Relaxed structures: Pbca HfO2(010) on Immm LiC(011)

2 cells of HfO2(010) on 4 of LiC(011), with [101] along [100]; the film is strained by +0.7% and −2.7% in the plane and +1.1% along its normal. The learned potential PET-MAD placed the film on the substrate, for up to three pairs of terminations. DFT then relaxed up to 6 Å on each side of the interface, with the rest of the substrate held and the rest of the film rigid, and the same atoms of each slab alone.

The interface (48 C, 32 Hf, 48 Li and 64 O atoms), relaxed in r2SCAN+rVV10:
192
Lattice="-7.1636 0 0 0 -7.1802 0 0 0 53.76" pbc="T T F"
Li -3.582 -5.929 6.702
Li -0.001 -5.929 6.702
Li -5.373 -2.339 6.702
Li -1.791 -2.339 6.702
C -3.583 -3.839 7.082
C -0.001 -3.839 7.082
C -5.374 -0.249 7.082
C -1.792 -0.249 7.082
C -5.372 -6.547 7.964
C -1.79 -6.547 7.964
C -7.163 -2.957 7.964
C -3.581 -2.957 7.964
Li -5.369 -4.415 8.444
Li -1.788 -4.415 8.444
Li -7.16 -0.825 8.444
Li -3.578 -0.825 8.444
Li -5.374 -6.31 10.156
Li -1.793 -6.31 10.156
Li -3.583 -2.72 10.156
Li -0.002 -2.72 10.156
C -5.377 -4.161 10.635
C -1.795 -4.161 10.635
C -3.586 -0.571 10.635
C -0.004 -0.571 10.635
C -3.582 -6.912 11.558
C 0 -6.912 11.558
C -5.373 -3.322 11.558
C -1.791 -3.322 11.558
Li -3.582 -4.774 12.025
Li 0 -4.774 12.025
Li -5.373 -1.183 12.025
Li -1.791 -1.183 12.025
Li -3.582 -6.665 13.734
Li 0 -6.665 13.734
Li -5.373 -3.075 13.734
Li -1.791 -3.075 13.734
C -3.582 -4.527 14.201
C 0 -4.527 14.201
C -5.373 -0.936 14.201
C -1.791 -0.936 14.201
C -3.582 -3.688 15.13
C 0 -3.688 15.13
C -5.373 -0.098 15.13
C -1.791 -0.098 15.13
Li -5.373 -5.139 15.597
Li -1.791 -5.139 15.597
Li -3.582 -1.549 15.597
Li 0 -1.549 15.597
Li -5.373 -7.031 17.305
Li -1.791 -7.031 17.305
Li -3.582 -3.441 17.305
Li 0 -3.441 17.305
C -5.373 -4.892 17.772
C -1.791 -4.892 17.772
C -3.582 -1.302 17.772
C 0 -1.302 17.772
C -5.373 -4.053 18.701
C -1.791 -4.053 18.701
C -3.582 -0.463 18.701
C 0 -0.463 18.701
Li -3.582 -5.504 19.168
Li 0 -5.504 19.168
Li -5.373 -1.914 19.168
Li -1.791 -1.914 19.168
Li -5.373 -3.806 20.877
Li -1.791 -3.806 20.877
Li -3.582 -0.216 20.877
Li 0 -0.216 20.877
C -3.582 -5.257 21.344
C 0 -5.257 21.344
C -5.373 -1.667 21.344
C -1.791 -1.667 21.344
C -5.426 -0.776 22.218
C -1.726 -0.777 22.215
C -3.598 -4.487 22.326
C 0.001 -4.449 22.303
Li -3.577 -2.322 22.699
Li -1.76 -5.884 22.831
Li -5.385 -5.833 22.787
Li -0.01 -2.266 22.793
Li -1.7 -0.798 24.347
Li -5.486 -0.611 24.308
Li -3.502 -4.513 24.524
Li -7.08 -4.265 24.542
C -3.021 -2.504 24.818
C -3.693 -1.457 24.768
C -1.839 -5.872 25.101
C -5.462 -5.634 25.084
C -7.066 -1.908 25.142
Li -3.921 -6.969 26.114
Li -0.078 -6.739 26.073
C -5.459 -5.172 26.249
C -2.188 -5.709 26.291
Li -1.593 -3.219 26.308
C -6.688 -1.888 26.338
Li -4.428 -2.525 26.474
O -3.055 -3.148 27.595
O -4.313 -0.796 27.636
O -0.619 -4.093 27.718
O -7.075 -6.791 27.843
Hf -6.259 -5.096 28.547
Hf -2.29 -4.825 28.548
Hf -6.052 -1.19 28.593
Hf -2.772 -1.562 28.804
O -2.472 -6.743 29.502
O -4.325 -5.029 29.456
O -6.024 -3.132 29.515
O -0.809 -1.489 29.555
O -6.032 -6.781 30.049
O -0.723 -5.037 30.038
O -2.503 -3.227 30.074
O -4.328 -1.443 30.092
Hf -0.815 -6.935 30.939
Hf -4.155 -6.648 30.941
Hf -0.574 -3.113 30.948
Hf -4.433 -3.37 30.955
O -3.412 -4.994 31.898
O -6.101 -4.132 31.885
O -6.972 -1.418 31.889
O -2.51 -0.52 31.879
O -5.174 -6.799 32.714
O -0.722 -5.922 32.709
O -1.589 -3.213 32.716
O -4.298 -2.343 32.72
Hf -6.193 -5.143 33.654
Hf -2.369 -4.903 33.654
Hf -2.611 -1.553 33.654
Hf -5.951 -1.313 33.654
O -2.556 -6.83 34.591
O -4.27 -4.958 34.591
O -6.138 -3.24 34.591
O -0.688 -1.367 34.591
O -6.121 -6.844 35.047
O -0.673 -4.973 35.049
O -2.539 -3.254 35.047
O -4.255 -1.383 35.049
Hf -0.858 -6.9 35.985
Hf -4.199 -6.658 35.984
Hf -4.44 -3.31 35.985
Hf -0.617 -3.068 35.984
O -2.51 -5.887 36.928
O -5.213 -5.005 36.926
O -6.091 -2.297 36.928
O -1.631 -1.415 36.926
O -7.003 -6.799 37.748
O -0.719 -4.091 37.747
O -3.421 -3.209 37.748
O -4.301 -0.501 37.747
Hf -6.23 -5.105 38.69
Hf -2.406 -4.865 38.69
Hf -2.648 -1.515 38.69
Hf -5.988 -1.275 38.69
O -2.464 -6.768 39.626
O -4.331 -5.047 39.628
O -6.046 -3.178 39.626
O -0.749 -1.457 39.628
O -6.059 -6.754 40.082
O -0.764 -5.035 40.084
O -2.477 -3.164 40.082
O -4.346 -1.445 40.084
Hf -0.819 -6.938 41.02
Hf -4.16 -6.697 41.02
Hf -4.4 -3.348 41.02
Hf -0.579 -3.107 41.02
O -3.395 -4.998 41.974
O -6.099 -4.118 41.972
O -6.977 -1.408 41.974
O -2.517 -0.528 41.972
O -5.21 -6.782 42.783
O -0.738 -5.889 42.783
O -1.629 -3.192 42.783
O -4.319 -2.299 42.783
Hf -6.239 -5.163 43.738
Hf -2.351 -4.854 43.739
Hf -2.657 -1.573 43.738
Hf -5.932 -1.264 43.739
O -2.491 -6.829 44.602
O -4.271 -5.021 44.602
O -6.073 -3.239 44.602
O -0.689 -1.431 44.602
O -6.186 -6.837 45.195
O -0.679 -4.912 45.194
O -2.604 -3.247 45.195
O -4.261 -1.322 45.194
Hf -1.014 -6.959 46.032
Hf -4.146 -6.506 46.029
Hf -4.595 -3.369 46.032
Hf -0.564 -2.916 46.029
O -4.971 -5.028 47.047
O -1.39 -1.438 47.047
O -2.49 -6.137 47.051
O -6.072 -2.547 47.051

The strained slab of Pbca HfO2(010) alone (32 Hf and 64 O atoms), relaxed in r2SCAN+rVV10:
96
Lattice="-7.1636 0 0 0 -7.1802 0 0 0 33.6" pbc="T T F"
O -6.795 -6.825 7.121
O -0.687 -4.296 7.118
O -3.212 -3.235 7.12
O -4.269 -0.706 7.118
Hf -6.375 -5.166 8.104
Hf -2.345 -4.715 8.105
Hf -2.793 -1.576 8.104
Hf -5.927 -1.125 8.105
O -2.462 -6.706 8.958
O -4.388 -5.046 8.958
O -6.044 -3.116 8.958
O -0.807 -1.456 8.958
O -6.054 -6.819 9.541
O -0.695 -5.036 9.541
O -2.473 -3.228 9.54
O -4.277 -1.446 9.541
Hf -0.859 -6.955 10.401
Hf -4.139 -6.653 10.402
Hf -4.441 -3.365 10.401
Hf -0.558 -3.063 10.402
O -3.41 -4.989 11.356
O -6.102 -4.097 11.357
O -6.992 -1.399 11.356
O -2.52 -0.506 11.357
O -5.174 -6.795 12.173
O -0.719 -5.919 12.173
O -1.592 -3.205 12.173
O -4.3 -2.329 12.173
Hf -6.19 -5.141 13.116
Hf -2.366 -4.902 13.116
Hf -2.608 -1.551 13.116
Hf -5.948 -1.311 13.116
O -2.553 -6.828 14.053
O -4.267 -4.956 14.053
O -6.134 -3.238 14.053
O -0.685 -1.366 14.053
O -6.118 -6.842 14.508
O -0.67 -4.971 14.511
O -2.537 -3.252 14.508
O -4.252 -1.381 14.511
Hf -0.855 -6.898 15.447
Hf -4.196 -6.657 15.446
Hf -4.437 -3.308 15.447
Hf -0.615 -3.066 15.446
O -2.507 -5.885 16.39
O -5.21 -5.003 16.388
O -6.088 -2.295 16.39
O -1.628 -1.413 16.388
O -7 -6.798 17.21
O -0.716 -4.089 17.209
O -3.418 -3.207 17.21
O -4.298 -0.499 17.209
Hf -6.227 -5.103 18.152
Hf -2.403 -4.863 18.151
Hf -2.646 -1.513 18.152
Hf -5.985 -1.273 18.151
O -2.461 -6.766 19.088
O -4.328 -5.046 19.09
O -6.043 -3.176 19.088
O -0.746 -1.456 19.09
O -6.056 -6.752 19.544
O -0.761 -5.033 19.546
O -2.474 -3.162 19.544
O -4.343 -1.443 19.546
Hf -0.816 -6.936 20.482
Hf -4.157 -6.695 20.482
Hf -4.397 -3.346 20.482
Hf -0.576 -3.105 20.482
O -3.392 -4.996 21.436
O -6.096 -4.116 21.434
O -6.974 -1.406 21.436
O -2.514 -0.526 21.434
O -5.207 -6.78 22.244
O -0.735 -5.887 22.245
O -1.626 -3.19 22.244
O -4.316 -2.297 22.245
Hf -6.236 -5.161 23.2
Hf -2.348 -4.853 23.201
Hf -2.654 -1.571 23.2
Hf -5.929 -1.262 23.201
O -2.488 -6.827 24.064
O -4.268 -5.02 24.064
O -6.07 -3.237 24.064
O -0.686 -1.43 24.064
O -6.183 -6.835 24.657
O -0.676 -4.91 24.656
O -2.601 -3.245 24.657
O -4.258 -1.32 24.656
Hf -1.01 -6.957 25.494
Hf -4.143 -6.505 25.491
Hf -4.592 -3.367 25.494
Hf -0.561 -2.914 25.491
O -2.487 -6.135 26.513
O -4.968 -5.026 26.508
O -6.069 -2.545 26.513
O -1.387 -1.436 26.508
